Relaxed surfaces of Al (I-43m)

Miller indices refer to the conventional cell with roughly a = 9.8 Å. A slab's termination, or an adsorbate's site, needn't be the most stable one. Unless it was free, the lattice is the bulk crystal's, which may come from another functional.

A (332) slab (Al145), relaxed in r2SCAN with the first 47 atoms held:
145
Lattice="13.913 0 0 0 16.3144 0 0 0 23.9459" pbc="T T F"
Al 2.642 8.975 10.071
Al 11.271 8.975 10.071
Al 5.642 12.293 10.168
Al 8.271 12.293 10.168
Al 4.783 2.963 10.29
Al 9.13 2.963 10.29
Al 0 2.462 10.608
Al 0 7.86 10.694
Al 6.956 10.009 11.209
Al 1.916 14.387 11.155
Al 11.997 14.387 11.155
Al 4.783 7.934 11.283
Al 9.13 7.934 11.283
Al 6.956 1.616 11.372
Al 6.956 14.831 11.364
Al 1.327 4.934 11.468
Al 12.586 4.934 11.468
Al 0 12.36 11.653
Al 4.089 10.681 11.81
Al 9.824 10.681 11.81
Al 2.642 2.691 11.865
Al 11.271 2.691 11.865
Al 6.956 4.227 11.938
Al 4.59 0.03 12.078
Al 9.323 0.03 12.078
Al 4.089 5.118 12.074
Al 9.824 5.118 12.074
Al 1.327 10.096 12.053
Al 12.586 10.096 12.053
Al 4.315 13.425 12.168
Al 9.598 13.425 12.168
Al 1.315 0.428 12.265
Al 12.598 0.428 12.265
Al 2.173 7.413 12.388
Al 11.74 7.413 12.388
Al 6.956 6.911 12.706
Al 6.956 12.309 12.791
Al 5.04 2.522 13.252
Al 8.873 2.522 13.252
Al 0 14.458 13.307
Al 2.173 12.383 13.38
Al 11.74 12.383 13.38
Al 0 2.966 13.462
Al 0 6.065 13.469
Al 5.629 9.383 13.566
Al 8.284 9.383 13.566
Al 6.956 0.495 13.75
Al 6.956 0.637 7.083
Al 1.996 5.396 7.201
Al 11.917 5.396 7.201
Al 6.956 8.851 7.167
Al 1.354 12.35 7.264
Al 12.559 12.35 7.264
Al 4.649 15.445 7.262
Al 9.264 15.445 7.262
Al 0 3.539 7.438
Al 6.956 5.923 7.589
Al 2.734 10.149 7.647
Al 11.179 10.149 7.647
Al 4.102 1.849 7.705
Al 9.811 1.849 7.705
Al 1.384 1.185 7.8
Al 12.529 1.185 7.8
Al 4.476 4.548 7.811
Al 9.437 4.548 7.811
Al 6.956 11.596 7.787
Al 4.267 12.607 7.763
Al 9.646 12.607 7.763
Al 4.592 7.451 7.956
Al 9.321 7.451 7.956
Al 1.346 7.874 7.982
Al 12.567 7.874 7.982
Al 2.107 14.823 8.137
Al 11.806 14.823 8.137
Al 6.956 3.105 8.413
Al 6.956 14.333 8.481
Al 5.046 9.949 9.039
Al 8.867 9.949 9.039
Al 2.206 3.48 9.203
Al 11.707 3.48 9.203
Al 0 5.59 9.165
Al 0 10.449 9.213
Al 0 13.451 9.299
Al 5.608 0.453 9.472
Al 8.305 0.453 9.472
Al 6.956 7.916 9.642
Al 2.869 6.251 9.748
Al 11.044 6.251 9.748
Al 4.254 14.518 9.792
Al 9.659 14.518 9.792
Al 0 16.106 9.787
Al 2.454 11.928 9.944
Al 11.459 11.928 9.944
Al 2.834 0.674 9.996
Al 11.079 0.674 9.996
Al 5.597 5.605 9.997
Al 8.316 5.605 9.997
Al 4.297 7.113 13.944
Al 9.616 7.113 13.944
Al 2.871 15.092 13.87
Al 11.042 15.092 13.87
Al 0 8.698 14.049
Al 5.611 14.507 14.093
Al 8.302 14.507 14.093
Al 2.717 1.526 14.215
Al 11.196 1.526 14.215
Al 2.383 4.468 14.222
Al 11.53 4.468 14.222
Al 2.823 9.595 14.163
Al 11.09 9.595 14.163
Al 5.632 4.866 14.304
Al 8.281 4.866 14.304
Al 4.764 11.796 14.488
Al 9.148 11.796 14.488
Al 0 0.438 14.918
Al 0 11.401 14.913
Al 1.922 6.98 15.406
Al 11.991 6.98 15.406
Al 6.956 7.348 15.429
Al 4.851 0.513 15.583
Al 9.062 0.513 15.583
Al 6.956 2.466 15.582
Al 1.304 13.906 15.719
Al 12.609 13.906 15.719
Al 0 4.909 15.839
Al 6.956 10.147 15.842
Al 6.956 12.808 15.889
Al 4.214 3.201 16.004
Al 9.699 3.201 16.004
Al 4.509 8.801 16.143
Al 9.404 8.801 16.143
Al 2.65 11.603 16.101
Al 11.263 11.603 16.101
Al 1.395 2.588 16.241
Al 12.518 2.588 16.241
Al 4.133 14.025 16.276
Al 9.779 14.025 16.276
Al 4.383 5.991 16.42
Al 9.53 5.991 16.42
Al 6.956 15.38 16.402
Al 2.35 16.301 16.437
Al 11.563 16.301 16.437
Al 1.34 9.348 16.485
Al 12.573 9.348 16.485
Al 6.956 4.884 16.732

A (210) slab (Al145), relaxed in r2SCAN:
145
Lattice="9.838 0 0 0 21.9983 0 0 0 26.355" pbc="T T F"
Al 9.337 1.449 7.151
Al 2.197 1.763 7.596
Al 8.435 20.866 7.636
Al 6.386 18.873 7.808
Al 3.71 19.326 8.064
Al 7.704 3.389 8.241
Al 3.189 4.305 8.223
Al 8.949 18.166 8.207
Al 0.502 3.991 8.264
Al 5.624 21.371 8.304
Al 1.149 6.663 8.584
Al 1.12 19.878 8.587
Al 8.952 10.861 8.749
Al 6.446 11.955 8.69
Al 4.815 2.1 8.926
Al 8.882 15.552 8.892
Al 1.548 16.953 8.858
Al 5.791 5.023 8.983
Al 1.847 9.531 9.115
Al 6.268 14.646 9.108
Al 4.352 16.797 9.079
Al 7.596 0.954 9.222
Al 9.001 8.329 9.411
Al 0.43 0.394 9.465
Al 3.163 21.806 9.494
Al 3.646 6.701 9.559
Al 8.5 5.607 9.747
Al 3.984 11.338 9.663
Al 1.345 12.143 9.773
Al 3.562 14.113 9.817
Al 6.993 17.165 9.813
Al 6.38 7.555 9.946
Al 2.047 2.593 10.13
Al 8.525 13.048 10.224
Al 8.025 19.884 10.272
Al 5.309 19.408 10.416
Al 0.919 14.664 10.475
Al 9.263 2.808 10.576
Al 2.71 18.8 10.575
Al 1.362 5.187 10.825
Al 5.784 0.059 10.906
Al 4.029 4.255 10.875
Al 4.118 8.948 10.895
Al 6.691 10.223 10.898
Al 6.568 2.942 11.011
Al 9.689 17.605 11.059
Al 1.451 7.995 11.245
Al 5.748 12.917 11.158
Al 0.832 20.472 11.313
Al 9.474 10.346 11.386
Al 2.81 16.302 11.395
Al 5.388 15.707 11.65
Al 8.429 0.184 11.749
Al 3.947 1.736 11.734
Al 8.106 15.291 11.804
Al 6.292 5.569 11.862
Al 2.302 10.645 11.883
Al 8.544 7.598 11.958
Al 3.442 20.973 12.123
Al 1.273 1.002 12.2
Al 6.968 17.974 12.294
Al 8.87 4.843 12.365
Al 3.59 6.416 12.391
Al 3.339 13.241 12.542
Al 0.608 12.791 12.568
Al 5.896 8.089 12.696
Al 7.811 12.267 12.789
Al 4.359 18.196 12.799
Al 0.883 15.53 13.021
Al 6.268 20.552 13.019
Al 1.608 3.63 13.126
Al 8.864 19.674 13.078
Al 5.043 10.999 13.177
Al 1.608 18.368 13.229
Al 6.268 1.447 13.336
Al 8.864 2.325 13.277
Al 0.883 6.468 13.334
Al 4.359 3.803 13.556
Al 7.811 9.731 13.566
Al 5.896 13.91 13.659
Al 3.339 8.758 13.813
Al 0.608 9.207 13.787
Al 3.59 15.583 13.964
Al 8.87 17.155 13.99
Al 6.968 4.024 14.061
Al 3.442 1.025 14.232
Al 1.273 20.997 14.155
Al 8.544 14.4 14.397
Al 2.302 11.353 14.472
Al 6.292 16.429 14.493
Al 8.106 6.707 14.551
Al 3.947 20.263 14.621
Al 8.429 21.814 14.606
Al 5.388 6.291 14.705
Al 0.832 1.527 15.042
Al 2.81 5.697 14.96
Al 9.474 11.653 14.969
Al 1.451 14.004 15.11
Al 5.748 9.081 15.197
Al 9.689 4.393 15.295
Al 6.568 19.056 15.344
Al 5.784 21.939 15.449
Al 6.691 11.776 15.457
Al 4.118 13.05 15.46
Al 1.362 16.812 15.53
Al 4.029 17.744 15.48
Al 2.71 3.199 15.78
Al 9.263 19.191 15.779
Al 5.309 2.59 15.938
Al 0.919 7.334 15.88
Al 8.025 2.114 16.083
Al 8.525 8.951 16.131
Al 2.047 19.406 16.224
Al 6.38 14.444 16.409
Al 6.993 4.833 16.542
Al 3.562 7.885 16.538
Al 1.345 9.855 16.582
Al 8.5 16.391 16.608
Al 3.984 10.66 16.692
Al 3.646 15.297 16.796
Al 3.163 0.193 16.861
Al 9.001 13.669 16.944
Al 0.43 21.604 16.89
Al 7.596 21.044 17.133
Al 6.268 7.353 17.247
Al 1.847 12.467 17.24
Al 4.352 5.202 17.276
Al 5.791 16.975 17.372
Al 4.815 19.899 17.429
Al 1.548 5.046 17.497
Al 8.882 6.446 17.463
Al 8.952 11.138 17.606
Al 6.446 10.043 17.665
Al 1.12 2.12 17.768
Al 1.149 15.335 17.771
Al 5.624 0.628 18.051
Al 8.949 3.832 18.148
Al 3.189 17.693 18.132
Al 0.502 18.008 18.091
Al 7.704 18.609 18.114
Al 3.71 2.672 18.291
Al 6.386 3.126 18.547
Al 8.435 1.133 18.719
Al 2.197 20.236 18.759
Al 9.337 20.549 19.204

A (332) slab (Al145), relaxed in r2SCAN with the first 52 atoms held:
145
Lattice="13.913 0 0 0 16.3144 0 0 0 24.4073" pbc="T T F"
Al 4.783 2.963 10.29
Al 9.13 2.963 10.29
Al 0 2.462 10.608
Al 0 7.86 10.694
Al 6.956 10.009 11.209
Al 1.916 14.387 11.155
Al 11.997 14.387 11.155
Al 4.783 7.934 11.283
Al 9.13 7.934 11.283
Al 6.956 1.616 11.372
Al 6.956 14.831 11.364
Al 1.327 4.934 11.468
Al 12.586 4.934 11.468
Al 0 12.36 11.653
Al 4.089 10.681 11.81
Al 9.824 10.681 11.81
Al 2.642 2.691 11.865
Al 11.271 2.691 11.865
Al 6.956 4.227 11.938
Al 4.59 0.03 12.078
Al 9.323 0.03 12.078
Al 4.089 5.118 12.074
Al 9.824 5.118 12.074
Al 1.327 10.096 12.053
Al 12.586 10.096 12.053
Al 4.315 13.425 12.168
Al 9.598 13.425 12.168
Al 1.315 0.428 12.265
Al 12.598 0.428 12.265
Al 2.173 7.413 12.388
Al 11.74 7.413 12.388
Al 6.956 6.911 12.706
Al 6.956 12.309 12.791
Al 5.04 2.522 13.252
Al 8.873 2.522 13.252
Al 0 14.458 13.307
Al 2.173 12.383 13.38
Al 11.74 12.383 13.38
Al 0 2.966 13.462
Al 0 6.065 13.469
Al 5.629 9.383 13.566
Al 8.284 9.383 13.566
Al 6.956 0.495 13.75
Al 2.867 15.13 13.908
Al 11.046 15.13 13.908
Al 4.315 7.141 13.962
Al 9.598 7.141 13.962
Al 0 8.677 14.035
Al 2.366 4.48 14.175
Al 11.547 4.48 14.175
Al 5.629 14.546 14.15
Al 8.284 14.546 14.15
Al 6.961 0.627 7.093
Al 6.961 8.872 7.148
Al 11.983 5.305 7.201
Al 1.386 12.325 7.273
Al 12.575 12.277 7.28
Al 9.251 15.403 7.258
Al 4.629 15.468 7.262
Al 13.823 3.403 7.591
Al 6.966 5.925 7.586
Al 2.754 10.119 7.641
Al 11.168 10.086 7.605
Al 9.752 1.829 7.707
Al 4.097 1.89 7.694
Al 12.452 1.097 7.779
Al 1.394 1.168 7.767
Al 9.441 4.547 7.8
Al 6.965 11.593 7.803
Al 4.287 12.62 7.768
Al 9.668 12.575 7.777
Al 4.49 4.578 7.875
Al 12.571 7.817 7.929
Al 4.621 7.464 7.978
Al 9.324 7.476 7.962
Al 1.331 7.893 8.051
Al 2.102 14.809 8.138
Al 11.796 14.756 8.115
Al 6.962 3.099 8.431
Al 6.934 14.324 8.486
Al 5.054 9.954 9.043
Al 8.885 9.963 9.047
Al 2.186 3.519 9.138
Al 0.095 5.585 9.112
Al 11.657 3.422 9.234
Al 0.037 10.415 9.226
Al 0.008 13.436 9.293
Al 8.298 0.422 9.488
Al 5.6 0.464 9.47
Al 2.851 6.215 9.649
Al 6.97 7.928 9.623
Al 11.082 6.234 9.714
Al 4.25 14.528 9.795
Al 9.67 14.497 9.786
Al 13.905 16.096 9.775
Al 2.479 11.947 9.936
Al 11.482 11.909 9.935
Al 11.07 0.646 10.004
Al 2.821 0.702 9.985
Al 5.627 5.625 10.03
Al 8.335 5.61 9.989
Al 11.303 8.97 10.042
Al 2.639 8.987 10.08
Al 5.634 12.293 10.188
Al 8.264 12.289 10.202
Al 2.833 9.606 14.147
Al 11.217 1.545 14.221
Al 2.692 1.554 14.219
Al 11.093 9.565 14.171
Al 5.631 4.878 14.297
Al 8.289 4.884 14.308
Al 9.148 11.813 14.445
Al 4.82 11.815 14.539
Al 13.909 0.452 14.921
Al 0.032 11.375 14.88
Al 1.933 6.973 15.391
Al 11.975 6.961 15.422
Al 6.96 7.394 15.434
Al 9.088 0.542 15.595
Al 4.819 0.569 15.578
Al 6.961 2.468 15.595
Al 1.282 13.921 15.727
Al 12.576 13.877 15.726
Al 13.906 4.938 15.859
Al 6.866 10.181 15.85
Al 4.19 3.239 16.002
Al 9.718 3.24 15.997
Al 6.929 12.885 16.005
Al 11.308 11.545 16.107
Al 2.652 11.629 16.088
Al 1.386 2.621 16.244
Al 12.52 2.61 16.246
Al 4.458 8.806 16.176
Al 9.358 8.891 16.202
Al 4.116 14.065 16.31
Al 4.404 6.004 16.431
Al 9.767 14.014 16.356
Al 6.924 15.505 16.415
Al 2.328 0.009 16.454
Al 9.485 6.066 16.454
Al 1.417 9.342 16.488
Al 12.665 9.314 16.463
Al 11.578 16.298 16.458
Al 6.958 4.901 16.721
Al 8.871 11.453 17.203

A (111) slab (Al116), relaxed in r2SCAN with the first 46 atoms held:
116
Lattice="13.913 0 0 6.9565 12.049 0 0 0 24.5713" pbc="T T F"
Al 0 0 10.026
Al 13.913 8.033 10.083
Al 11.271 6.507 10.63
Al 16.555 6.507 10.63
Al 13.913 11.083 10.63
Al 13.913 5.301 11.049
Al 11.547 9.399 11.049
Al 16.279 9.399 11.049
Al 2.642 0.007 11.303
Al 11.271 0.007 11.303
Al 1.327 2.284 11.303
Al 12.586 2.284 11.303
Al 5.642 9.757 11.303
Al 8.271 9.757 11.303
Al 6.956 1.507 11.642
Al 4.783 5.271 11.642
Al 9.13 5.271 11.642
Al 4.089 2.361 11.931
Al 9.824 2.361 11.931
Al 6.956 7.327 11.931
Al 11.74 4.565 12.64
Al 16.086 4.565 12.64
Al 9.824 7.884 12.64
Al 18.002 7.884 12.64
Al 11.997 11.648 12.64
Al 15.829 11.648 12.64
Al 12.586 7.266 12.777
Al 15.24 7.266 12.777
Al 13.913 9.565 12.777
Al 0 0 12.923
Al 6.956 4.016 12.866
Al 13.913 3.05 13.47
Al 9.598 10.524 13.47
Al 18.228 10.524 13.47
Al 2.366 1.366 13.889
Al 11.547 1.366 13.889
Al 6.956 9.317 13.889
Al 5.642 1.725 14.143
Al 8.271 1.725 14.143
Al 4.315 4.024 14.143
Al 9.598 4.024 14.143
Al 5.629 6.301 14.143
Al 8.284 6.301 14.143
Al 13.913 5.523 14.482
Al 11.74 9.287 14.482
Al 16.086 9.287 14.482
Al 13.913 1.588 7.107
Al 8.332 11.255 7.107
Al 19.494 11.255 7.107
Al 4.007 0.004 7.156
Al 9.906 0.004 7.156
Al 2.007 3.468 7.156
Al 11.906 3.468 7.156
Al 4.957 8.577 7.156
Al 8.956 8.577 7.156
Al 13.913 8.033 7.403
Al 4.478 2.585 7.651
Al 9.435 2.585 7.651
Al 6.956 4.016 7.65
Al 6.956 6.878 7.651
Al 6.956 1.137 8.21
Al 4.463 5.456 8.21
Al 9.45 5.456 8.21
Al 12.571 5.734 8.357
Al 15.255 5.734 8.357
Al 11.251 8.02 8.357
Al 16.575 8.02 8.357
Al 12.593 10.344 8.357
Al 15.233 10.344 8.357
Al 2.186 1.262 8.845
Al 11.727 1.262 8.845
Al 6.956 9.525 8.845
Al 13.913 3.342 9.137
Al 9.851 10.378 9.137
Al 17.975 10.378 9.137
Al 4.782 0.574 9.826
Al 9.131 0.574 9.826
Al 2.888 3.855 9.826
Al 11.025 3.855 9.826
Al 5.062 7.621 9.826
Al 8.851 7.621 9.826
Al 5.606 3.237 9.974
Al 8.307 3.237 9.974
Al 6.956 5.576 9.974
Al 11.088 6.402 14.764
Al 16.738 6.402 14.764
Al 13.913 11.295 14.764
Al 13.913 1.525 15.541
Al 11.951 3.657 15.471
Al 15.875 3.657 15.471
Al 9.143 8.521 15.471
Al 18.683 8.521 15.471
Al 8.277 11.286 15.541
Al 19.549 11.286 15.541
Al 11.105 11.919 15.471
Al 16.721 11.919 15.471
Al 6.956 4.016 15.702
Al 13.913 8.033 15.833
Al 4.509 2.603 16.482
Al 9.404 2.603 16.482
Al 6.956 6.842 16.482
Al 6.956 1.241 16.595
Al 4.553 5.404 16.595
Al 9.36 5.404 16.595
Al 12.554 5.739 17.033
Al 15.272 5.739 17.033
Al 11.247 8.002 17.033
Al 16.579 8.002 17.033
Al 12.606 10.357 17.033
Al 15.22 10.357 17.033
Al 2.235 1.29 17.085
Al 11.678 1.29 17.085
Al 6.956 9.469 17.085
Al 13.913 3.346 17.476
Al 9.854 10.376 17.476
Al 17.972 10.376 17.476
